Relaxed structures: I4/mmm Pr2O2Te(101) on P63/mmc MoTe2(0001)

3 cells of Pr2O2Te(101) on 8 of MoTe2(0001), with [13-1] along [5-4-10]; the film is strained by +4.3% and +0.4% in the plane and −1.8% along its normal. The learned potential PET-MAD placed the film on the substrate, for up to three pairs of terminations. DFT then relaxed up to 6 Å on each side of the interface, with the rest of the substrate held and the rest of the film rigid, and the same atoms of each slab alone.

The interface (32 Mo, 30 O, 30 Pr and 79 Te atoms), relaxed in r2SCAN+rVV10:
171
Lattice="-1.7729 9.2123 0 -8.8645 -3.0708 0 0 0 60.48" pbc="T T F"
Te -7.097 -2.047 7.404
Te -8.87 1.024 7.404
Te -5.324 1.024 7.404
Te -1.778 1.024 7.404
Te -7.097 4.094 7.404
Te -3.551 4.094 7.404
Te -5.324 7.165 7.404
Te -1.778 7.165 7.404
Mo -8.871 -1.023 9.193
Mo -5.326 -1.023 9.193
Mo -7.099 2.048 9.193
Mo -3.553 2.048 9.193
Mo -8.871 5.119 9.193
Mo -5.326 5.119 9.193
Mo -1.78 5.119 9.193
Mo -3.553 8.19 9.193
Te -7.098 -2.047 10.987
Te -8.87 1.024 10.987
Te -5.325 1.024 10.987
Te -1.779 1.024 10.987
Te -7.098 4.094 10.987
Te -3.552 4.094 10.987
Te -5.325 7.165 10.987
Te -1.779 7.165 10.987
Te -8.865 -1.024 14.465
Te -5.319 -1.024 14.465
Te -7.092 2.047 14.465
Te -3.546 2.047 14.465
Te -8.865 5.118 14.465
Te -5.319 5.118 14.465
Te -1.773 5.118 14.465
Te -3.546 8.189 14.465
Mo -7.092 -2.047 16.26
Mo -8.865 1.024 16.26
Mo -5.319 1.024 16.26
Mo -1.773 1.024 16.26
Mo -7.092 4.094 16.26
Mo -3.546 4.094 16.26
Mo -5.319 7.165 16.26
Mo -1.773 7.165 16.26
Te -8.865 -1.024 18.056
Te -5.319 -1.024 18.056
Te -7.092 2.047 18.056
Te -3.546 2.047 18.056
Te -8.865 5.118 18.056
Te -5.319 5.118 18.056
Te -1.773 5.118 18.056
Te -3.546 8.189 18.056
Te -7.092 -2.047 21.585
Te -8.865 1.024 21.585
Te -5.319 1.024 21.585
Te -1.773 1.024 21.585
Te -7.092 4.094 21.585
Te -3.546 4.094 21.585
Te -5.319 7.165 21.585
Te -1.773 7.165 21.585
Mo -8.865 -1.024 23.38
Mo -5.319 -1.024 23.38
Mo -7.092 2.047 23.38
Mo -3.546 2.047 23.38
Mo -8.865 5.118 23.38
Mo -5.319 5.118 23.38
Mo -1.773 5.118 23.38
Mo -3.546 8.189 23.38
Te -7.092 -2.047 25.175
Te -8.865 1.024 25.175
Te -5.319 1.024 25.175
Te -1.773 1.024 25.175
Te -7.092 4.094 25.175
Te -3.546 4.094 25.175
Te -5.319 7.165 25.175
Te -1.773 7.165 25.175
Te -8.875 -1.008 28.694
Te -5.316 -1.012 28.669
Te -7.097 2.045 28.66
Te -3.563 2.047 28.683
Te -8.882 5.118 28.68
Te -5.327 5.132 28.684
Te -1.785 5.14 28.661
Te -3.562 8.195 28.669
Mo -7.066 -2.038 30.464
Mo -5.348 1.02 30.481
Mo -1.798 1.01 30.472
Mo -8.883 1.078 30.466
Mo -7.105 4.073 30.457
Mo -3.534 4.107 30.46
Mo -5.328 7.196 30.481
Mo -1.811 7.17 30.477
Te -8.862 -0.998 32.194
Te -8.878 5.117 32.233
Te -5.333 5.114 32.227
Te -5.323 -1.022 32.294
Te -7.106 2.054 32.282
Te -3.563 2.055 32.25
Te -1.789 5.141 32.285
Te -3.56 8.196 32.299
Pr -4.078 3.748 35.434
Pr -0.572 1.616 35.487
Pr -7.608 5.79 35.453
O -7.13 -1.532 35.592
O -1.79 3.571 35.585
O -5.315 5.688 35.622
Te -3.571 0.564 36.574
Te -7.076 2.639 36.562
Te -1.755 7.704 36.569
O -9.015 -0.725 37.578
O -3.688 4.394 37.561
O -7.24 6.455 37.578
Pr -6.672 -0.75 37.771
Pr -1.347 4.36 37.767
Pr -4.885 6.423 37.792
Pr -1.043 0.803 39.146
Pr -4.583 2.856 39.131
Pr -8.129 4.904 39.134
O -7.538 -2.257 39.452
O -2.215 2.861 39.451
O -5.759 4.909 39.452
Te -4.152 -0.513 40.425
Te -7.697 1.534 40.425
Te -2.379 6.652 40.425
O -0.764 1.268 41.389
O -4.309 3.315 41.389
O -7.855 5.362 41.389
Pr -7.282 -1.786 41.739
Pr -1.964 3.332 41.739
Pr -5.51 5.379 41.739
Pr -1.662 -0.33 42.934
Pr -5.208 1.717 42.934
Pr -8.754 3.764 42.934
O -2.861 1.725 43.289
O -6.407 3.772 43.289
O -9.953 5.819 43.289
Te -4.79 -1.618 44.247
Te -8.335 0.429 44.247
Te -3.017 5.547 44.247
O -1.402 0.162 45.211
O -4.948 2.21 45.211
O -8.493 4.257 45.211
Pr -2.602 2.227 45.56
Pr -6.148 4.274 45.56
Pr -9.694 6.321 45.56
Pr -5.846 0.611 46.755
Pr -9.392 2.658 46.755
Pr -4.074 7.776 46.755
O -3.499 0.619 47.111
O -7.045 2.667 47.111
O -1.727 7.784 47.111
Te -8.974 -0.676 48.068
Te -3.655 4.442 48.068
Te -7.201 6.489 48.068
O -5.582 1.094 49.056
O -9.128 3.141 49.056
O -3.809 8.259 49.056
Pr -3.201 1.127 49.35
Pr -6.747 3.175 49.35
Pr -10.293 5.222 49.35
Pr -6.467 -0.431 50.717
Pr -1.148 4.687 50.717
Pr -4.694 6.734 50.717
O -4.098 -0.429 50.965
O -7.644 1.619 50.965
O -2.325 6.737 50.965
Te -0.693 1.373 51.971
Te -4.239 3.42 51.971
Te -7.785 5.467 51.971
O -5.989 0.391 52.925
O -9.535 2.438 52.925
O -4.217 7.556 52.925
Pr -3.705 0.261 53.045
Pr -7.25 2.308 53.045
Pr -1.932 7.426 53.045

The strained slab of I4/mmm Pr2O2Te(101) alone (30 O, 30 Pr and 15 Te atoms), relaxed in r2SCAN+rVV10:
75
Lattice="-1.7729 9.2123 0 -8.8645 -3.0708 0 0 0 30.72" pbc="T T F"
Pr -0.56 1.633 6.621
Pr -4.106 3.681 6.621
Pr -7.652 5.728 6.621
O -7.126 -1.549 6.671
O -1.807 3.569 6.671
O -5.353 5.616 6.671
Te -3.539 0.572 7.703
Te -7.085 2.619 7.703
Te -1.766 7.737 7.703
O -9.007 -0.714 8.674
O -3.688 4.404 8.674
O -7.234 6.451 8.674
Pr -6.657 -0.738 8.877
Pr -1.338 4.38 8.877
Pr -4.884 6.427 8.877
Pr -1.038 0.806 10.261
Pr -4.584 2.853 10.261
Pr -8.13 4.901 10.261
O -7.524 -2.241 10.552
O -2.205 2.877 10.552
O -5.751 4.925 10.552
Te -4.142 -0.5 11.537
Te -7.688 1.547 11.537
Te -2.369 6.665 11.537
O -0.754 1.28 12.5
O -4.3 3.328 12.5
O -7.846 5.375 12.5
Pr -7.273 -1.773 12.85
Pr -1.954 3.345 12.85
Pr -5.5 5.392 12.85
Pr -1.653 -0.318 14.045
Pr -5.199 1.729 14.045
Pr -8.745 3.776 14.045
O -2.852 1.737 14.4
O -6.398 3.784 14.4
O -9.944 5.832 14.4
Te -4.78 -1.605 15.358
Te -8.326 0.442 15.358
Te -3.007 5.56 15.358
O -1.393 0.175 16.322
O -4.938 2.222 16.322
O -8.484 4.269 16.322
Pr -2.593 2.239 16.672
Pr -6.138 4.286 16.672
Pr -9.684 6.334 16.672
Pr -5.837 0.624 17.866
Pr -9.383 2.671 17.866
Pr -4.064 7.789 17.866
O -3.49 0.632 18.222
O -7.036 2.679 18.222
O -1.717 7.797 18.222
Te -8.964 -0.664 19.179
Te -3.646 4.454 19.179
Te -7.191 6.501 19.179
O -5.573 1.107 20.168
O -9.118 3.154 20.168
O -3.8 8.272 20.168
Pr -3.192 1.14 20.461
Pr -6.738 3.187 20.461
Pr -10.284 5.234 20.461
Pr -6.457 -0.418 21.828
Pr -1.138 4.7 21.828
Pr -4.684 6.747 21.828
O -4.089 -0.416 22.077
O -7.635 1.631 22.077
O -2.316 6.749 22.077
Te -0.684 1.386 23.082
Te -4.23 3.433 23.082
Te -7.776 5.48 23.082
O -5.98 0.403 24.036
O -9.526 2.45 24.036
O -4.207 7.568 24.036
Pr -3.695 0.273 24.156
Pr -7.241 2.321 24.156
Pr -1.923 7.439 24.156
